Relaxed crystal structures

Zr16GaSi7 (I422), relaxed in r2SCAN:
{"group": "I422", "cell": {"a": 9.392, "c": 10.625}, "sites": [["Zr", "16k", 0.0924, 0.2501, 0.3751], ["Zr", "16k", 0.0933, 0.2515, 0.8739], ["Ga", "2a", 0, 0, 0], ["Si", "2b", 0, 0, 0.5], ["Si", "4c", 0, 0.5, 0], ["Si", "4d", 0, 0.5, 0.25], ["Si", "4e", 0, 0, 0.251]]}

Zr16CoSi7 (I422), relaxed in r2SCAN:
{"group": "I422", "cell": {"a": 9.334, "c": 10.656}, "sites": [["Zr", "16k", 0.0903, 0.2485, 0.8743], ["Zr", "16k", 0.0926, 0.2493, 0.3751], ["Co", "2a", 0, 0, 0], ["Si", "2b", 0, 0, 0.5], ["Si", "4c", 0, 0.5, 0], ["Si", "4d", 0, 0.5, 0.25], ["Si", "4e", 0, 0, 0.2468]]}

HfZr16Si7 (I422), relaxed in r2SCAN:
{"group": "I422", "cell": {"a": 9.398, "c": 10.799}, "sites": [["Hf", "2a", 0, 0, 0], ["Zr", "16k", 0.0915, 0.2513, 0.3767], ["Zr", "16k", 0.0928, 0.256, 0.8687], ["Si", "2b", 0, 0, 0.5], ["Si", "4c", 0, 0.5, 0], ["Si", "4d", 0, 0.5, 0.25], ["Si", "4e", 0, 0, 0.2537]]}

Zr16SnSi7 (I422), relaxed in r2SCAN:
{"group": "I422", "cell": {"a": 9.437, "c": 10.697}, "sites": [["Zr", "16k", 0.0923, 0.2509, 0.3751], ["Zr", "16k", 0.0946, 0.2555, 0.8707], ["Sn", "2a", 0, 0, 0], ["Si", "2b", 0, 0, 0.5], ["Si", "4c", 0, 0.5, 0], ["Si", "4d", 0, 0.5, 0.25], ["Si", "4e", 0, 0, 0.257]]}

ScZr16Si7 (I422), relaxed in r2SCAN:
{"group": "I422", "cell": {"a": 9.41, "c": 10.78}, "sites": [["Sc", "2a", 0, 0, 0], ["Zr", "16k", 0.0919, 0.2512, 0.3766], ["Zr", "16k", 0.0948, 0.2574, 0.8687], ["Si", "2b", 0, 0, 0.5], ["Si", "4c", 0, 0.5, 0], ["Si", "4d", 0, 0.5, 0.25], ["Si", "4e", 0, 0, 0.2533]]}

Zr16FeSi7 (I422), relaxed in r2SCAN:
{"group": "I422", "cell": {"a": 9.345, "c": 10.67}, "sites": [["Zr", "16k", 0.0905, 0.2497, 0.874], ["Zr", "16k", 0.0923, 0.2495, 0.3753], ["Fe", "2a", 0, 0, 0], ["Si", "2b", 0, 0, 0.5], ["Si", "4c", 0, 0.5, 0], ["Si", "4d", 0, 0.5, 0.25], ["Si", "4e", 0, 0, 0.2461]]}

Zr16AlSi7 (I422), relaxed in r2SCAN:
{"group": "I422", "cell": {"a": 9.407, "c": 10.631}, "sites": [["Zr", "16k", 0.0921, 0.2499, 0.3753], ["Zr", "16k", 0.0942, 0.2527, 0.8735], ["Al", "2a", 0, 0, 0], ["Si", "2b", 0, 0, 0.5], ["Si", "4c", 0, 0.5, 0], ["Si", "4d", 0, 0.5, 0.25], ["Si", "4e", 0, 0, 0.2488]]}

Zr16GeSi7 (I422), relaxed in r2SCAN:
{"group": "I422", "cell": {"a": 9.384, "c": 10.618}, "sites": [["Zr", "16k", 0.0927, 0.2504, 0.375], ["Zr", "16k", 0.0926, 0.251, 0.8739], ["Ge", "2a", 0, 0, 0], ["Si", "2b", 0, 0, 0.5], ["Si", "4c", 0, 0.5, 0], ["Si", "4d", 0, 0.5, 0.25], ["Si", "4e", 0, 0, 0.2534]]}
